Relaxed surfaces of MgPbF6 (R-3)

Miller indices refer to the conventional cell with roughly a = 5.1 Å, c = 14.2 Å. A slab's termination, or an adsorbate's site, needn't be the most stable one. Unless it was free, the lattice is the bulk crystal's, which may come from another functional.

A (01-12) slab (18 F, 3 Mg and 3 Pb atoms), relaxed in r2SCAN+rVV10:
24
Lattice="5.0553 0 0 0 5.5633 0 0 0 25.4968" pbc="T T F"
F 3.246 3.542 7.087
F 1.483 5.519 8.399
F 0.778 2.642 8.466
Pb 2.498 3.751 8.913
Mg 0.027 0.997 9.131
F 3.436 1.96 9.512
F 4.15 4.913 9.482
F 0.819 1.217 10.872
F 1.836 3.984 10.872
F 3.389 0.36 12.194
F 4.133 3.222 12.197
Pb 0 1.454 12.748
Mg 2.528 4.236 12.748
F 1.666 2.549 13.303
F 0.922 5.249 13.3
F 4.236 1.691 14.625
F 3.219 4.488 14.625
F 1.619 0.949 15.985
F 0.905 3.559 16.014
Mg 5.028 1.911 16.366
Pb 2.558 4.721 16.584
F 4.277 0.266 17.031
F 3.573 2.953 17.098
F 1.809 4.93 18.41

A (0001) slab (36 F, 6 Mg and 6 Pb atoms), relaxed in r2SCAN+rVV10:
48
Lattice="5.0553 0 0 0 8.756 0 0 0 28.6285" pbc="T T F"
F 3.52 5.789 8.349
F 0.914 1.331 8.507
F 3.938 3.183 8.453
F 3.505 0.375 8.582
F 0.797 7.232 8.561
F 1.403 3.996 8.734
Pb 2.594 2.053 9.412
Pb 0.099 5.464 9.422
Mg 0.058 8.7 9.623
F 4.201 7.242 10.643
F 1.748 0.107 10.672
F 4.288 1.525 10.756
F 1.6 5.906 10.803
F 4.285 4.249 10.883
F 1.715 2.862 11.073
Mg 2.547 7.342 11.8
Mg 5.052 2.881 12.052
F 3.218 5.868 13.033
F 0.975 7.451 13.038
F 3.447 8.657 12.999
F 0.8 1.529 13.192
F 3.461 2.908 13.18
F 0.811 4.273 13.171
Pb 0 0 14.314
Pb 2.528 4.378 14.314
F 1.594 5.848 15.448
F 4.256 7.227 15.436
F 4.245 4.483 15.457
F 1.608 0.099 15.629
F 4.08 1.305 15.591
F 1.837 2.888 15.596
Mg 0.004 5.875 16.576
Mg 2.509 1.414 16.828
F 3.34 5.894 17.556
F 0.771 4.507 17.746
F 3.456 2.85 17.826
F 0.768 7.231 17.872
F 0.854 1.514 17.985
F 3.308 8.649 17.956
Mg 4.998 0.056 19.006
Pb 4.956 3.292 19.206
Pb 2.461 6.703 19.216
F 3.653 4.76 19.895
F 1.55 8.381 20.046
F 4.259 1.524 20.068
F 4.141 7.425 20.122
F 1.117 5.573 20.175
F 1.535 2.967 20.279

A (10-11) slab (36 F, 6 Mg and 6 Pb atoms), relaxed in r2SCAN+rVV10 with the first 18 atoms held:
48
Lattice="5.0553 0 0 0 9.9118 0 0 0 26.9717" pbc="T T F"
Mg 2.528 1.289 11.394
Mg 0 6.245 11.394
F 4.127 0.199 11.79
F 1.599 5.155 11.79
F 3.277 2.812 12.404
F 0.75 7.768 12.404
F 1.678 0.582 13.031
F 4.206 5.538 13.031
Pb 2.528 4.412 13.486
Pb 0 9.368 13.486
F 0.85 3.286 13.941
F 3.377 8.242 13.941
F 4.306 1.055 14.568
F 1.778 6.011 14.568
F 3.456 3.668 15.182
F 0.928 8.624 15.182
Mg 0 2.578 15.578
Mg 2.528 7.534 15.578
F 3.668 3.875 7.368
F 0.456 1.811 7.835
F 1.6 9.063 7.945
F 3.509 6.45 8.132
Pb 4.774 3.45 8.95
F 1.487 4.383 9.021
Mg 0.622 0.434 9.1
F 4.166 9.23 9.06
Pb 2.634 7.828 9.247
F 3.47 1.952 9.733
F 0.805 6.994 9.772
F 0.903 1.953 10.411
F 1.831 9.529 10.434
F 4.178 4.732 10.483
F 3.437 7.312 11.079
F 1.618 1.511 15.893
F 0.878 4.091 16.489
F 3.225 9.206 16.537
F 4.152 6.87 16.56
F 4.25 1.83 17.199
F 1.585 6.871 17.238
Pb 2.422 0.995 17.725
Mg 4.433 8.39 17.872
F 0.889 9.505 17.912
F 3.568 4.441 17.95
Pb 0.281 5.373 18.022
F 1.546 2.373 18.84
F 3.456 9.672 19.027
F 4.599 7.013 19.137
F 1.387 4.948 19.603

A (01-12) slab (30 F, 5 Mg and 5 Pb atoms), relaxed in r2SCAN+rVV10 with the first 14 atoms held:
40
Lattice="5.0553 0 0 0 5.5633 0 0 0 32.951" pbc="T T F"
F 1.678 2.538 13.295
F 0.928 5.252 13.307
F 3.277 4.48 14.56
F 4.306 1.695 14.664
F 1.599 0.923 15.917
F 0.85 3.637 15.929
Mg 0 1.939 16.476
Pb 2.528 4.721 16.476
F 4.206 0.242 17.022
F 3.456 2.955 17.034
F 0.75 2.183 18.287
F 1.778 4.961 18.391
F 4.127 4.189 19.644
F 3.377 1.34 19.656
F 3.238 3.537 7.069
F 1.471 5.513 8.394
F 0.769 2.633 8.461
Pb 2.49 3.744 8.895
Mg 0.019 0.991 9.139
F 3.424 1.955 9.502
F 4.138 4.905 9.477
F 0.804 1.209 10.882
F 1.82 3.982 10.852
F 3.388 0.365 12.19
F 4.132 3.214 12.18
Mg 2.522 4.232 12.708
Pb 5.052 1.455 12.767
Pb 0.003 2.424 20.184
Mg 2.533 5.21 20.243
F 0.923 0.665 20.771
F 1.667 3.513 20.761
F 4.251 2.669 22.069
F 3.235 5.459 22.099
F 1.631 1.923 23.449
F 0.917 4.537 23.474
Mg 5.036 2.887 23.812
Pb 2.566 0.134 24.056
F 4.286 1.245 24.49
F 3.584 3.928 24.557
F 1.817 0.341 25.882
